Relaxed structures: Fm-3m Al(111) on R-3m Ge4As2Te7(0001)

9 cells of Al(111) on 4 of Ge4As2Te7(0001), with [1-10] along [1-210]; the film is strained by −1.8% and −1.8% in the plane and +1.6% along its normal. The learned potential PET-MAD placed the film on the substrate, for up to three pairs of terminations. DFT then relaxed up to 6 Å on each side of the interface, with the rest of the substrate held and the rest of the film rigid, and the same atoms of each slab alone.

The interface (Al54As8Ge16Te28), relaxed in r2SCAN+rVV10:
106
Lattice="8.2846 0 0 -4.1423 7.1746 0 0 0 50.4" pbc="T T F"
Te 0.001 0.001 7.682
Te 4.144 0.001 7.682
Te -2.07 3.588 7.682
Te 2.073 3.588 7.682
As 0.001 2.392 9.219
As 4.143 2.392 9.219
As -2.07 5.979 9.219
As 2.072 5.979 9.219
Te 2.075 1.198 11.054
Te 6.218 1.198 11.054
Te 0.004 4.785 11.054
Te 4.147 4.785 11.054
Ge 0 0 12.719
Ge 4.142 0 12.719
Ge -2.071 3.587 12.719
Ge 2.071 3.587 12.719
Te 0 2.392 14.515
Te 4.142 2.392 14.515
Te -2.071 5.979 14.515
Te 2.071 5.979 14.515
Ge 2.071 1.196 16.228
Ge 6.213 1.196 16.228
Ge 0 4.783 16.228
Ge 4.142 4.783 16.228
Te 0 0 17.988
Te 4.142 0 17.988
Te -2.071 3.587 17.988
Te 2.071 3.587 17.988
Ge 0 2.392 19.749
Ge 4.142 2.392 19.749
Ge -2.071 5.979 19.749
Ge 2.071 5.979 19.749
Te 2.071 1.196 21.461
Te 6.213 1.196 21.461
Te 0 4.783 21.461
Te 4.142 4.783 21.461
Ge 0 0 23.257
Ge 4.142 0 23.257
Ge -2.071 3.587 23.257
Ge 2.071 3.587 23.257
Te 0.02 2.374 24.929
Te 4.166 2.378 24.905
Te -2.046 5.965 24.917
Te 2.096 5.969 24.929
As 2.024 1.213 26.681
As 6.174 1.215 26.683
As 4.099 4.811 26.686
As -0.024 4.795 26.869
Te -4.117 7.159 28.185
Te -2.048 3.564 28.413
Te 2.066 3.586 28.444
Te 0.027 7.164 28.416
Al -4.104 7.134 31.049
Al -1.342 2.342 31.076
Al 1.405 2.34 31.067
Al -2.734 4.758 31.096
Al 2.803 4.76 31.068
Al -1.362 7.134 31.096
Al 1.427 7.137 31.076
Al 4.176 2.353 31.163
Al 0.027 4.749 31.163
Al -0.007 1.573 33.481
Al 2.754 1.57 33.488
Al 5.535 1.568 33.495
Al -1.385 3.967 33.478
Al 1.379 3.967 33.473
Al 4.142 3.975 33.488
Al -2.77 6.363 33.477
Al -0.003 6.361 33.478
Al 2.759 6.364 33.481
Al 1.321 0.811 35.809
Al 4.083 0.811 35.809
Al 6.844 0.811 35.809
Al -0.06 3.203 35.809
Al 2.702 3.203 35.809
Al 5.463 3.203 35.809
Al -1.44 5.594 35.809
Al 1.321 5.594 35.809
Al 4.083 5.594 35.809
Al 2.702 0.014 38.143
Al 5.463 0.014 38.143
Al 8.225 0.014 38.143
Al 1.321 2.406 38.143
Al 4.083 2.406 38.143
Al 6.844 2.406 38.143
Al -0.06 4.797 38.143
Al 2.702 4.797 38.143
Al 5.463 4.797 38.143
Al -0.058 1.604 40.472
Al 2.704 1.604 40.472
Al 5.465 1.604 40.472
Al -1.439 3.995 40.472
Al 1.323 3.995 40.472
Al 4.085 3.995 40.472
Al -2.819 6.387 40.472
Al -0.058 6.387 40.472
Al 2.704 6.387 40.472
Al 1.319 0.8 42.817
Al 4.081 0.8 42.817
Al 6.842 0.8 42.817
Al -0.062 3.192 42.817
Al 2.7 3.192 42.817
Al 5.461 3.192 42.817
Al -1.442 5.583 42.817
Al 1.319 5.583 42.817
Al 4.081 5.583 42.817

The strained slab of Fm-3m Al(111) alone (Al54), relaxed in r2SCAN+rVV10:
54
Lattice="8.2846 0 0 -4.1423 7.1746 0 0 0 25.6" pbc="T T F"
Al -1.302 2.324 6.935
Al 1.459 2.324 6.935
Al 4.221 2.324 6.935
Al -2.683 4.716 6.935
Al 0.079 4.716 6.935
Al 2.84 4.716 6.935
Al -4.064 7.107 6.935
Al -1.302 7.107 6.935
Al 1.459 7.107 6.935
Al 0.044 1.548 9.309
Al 2.806 1.548 9.309
Al 5.567 1.548 9.309
Al -1.337 3.939 9.309
Al 1.425 3.939 9.309
Al 4.186 3.939 9.309
Al -2.717 6.331 9.309
Al 0.044 6.331 9.309
Al 2.806 6.331 9.309
Al 1.396 0.766 11.634
Al 4.157 0.766 11.634
Al 6.919 0.766 11.634
Al 0.015 3.158 11.634
Al 2.777 3.158 11.634
Al 5.538 3.158 11.634
Al -1.365 5.549 11.634
Al 1.396 5.549 11.634
Al 4.158 5.549 11.634
Al 1.396 2.361 13.968
Al 4.157 2.361 13.968
Al 6.919 2.361 13.968
Al 0.015 4.752 13.968
Al 2.777 4.752 13.968
Al 5.538 4.752 13.968
Al -1.366 7.144 13.968
Al 1.396 7.144 13.968
Al 4.157 7.144 13.968
Al 0.017 1.559 16.296
Al 2.779 1.559 16.296
Al 5.54 1.559 16.296
Al -1.364 3.95 16.296
Al 1.398 3.95 16.296
Al 4.16 3.95 16.296
Al -2.744 6.342 16.296
Al 0.017 6.342 16.296
Al 2.779 6.342 16.296
Al 1.394 0.755 18.641
Al 4.156 0.755 18.641
Al 6.917 0.755 18.641
Al 0.013 3.147 18.641
Al 2.775 3.147 18.641
Al 5.536 3.147 18.641
Al -1.367 5.538 18.641
Al 1.394 5.538 18.641
Al 4.156 5.538 18.641
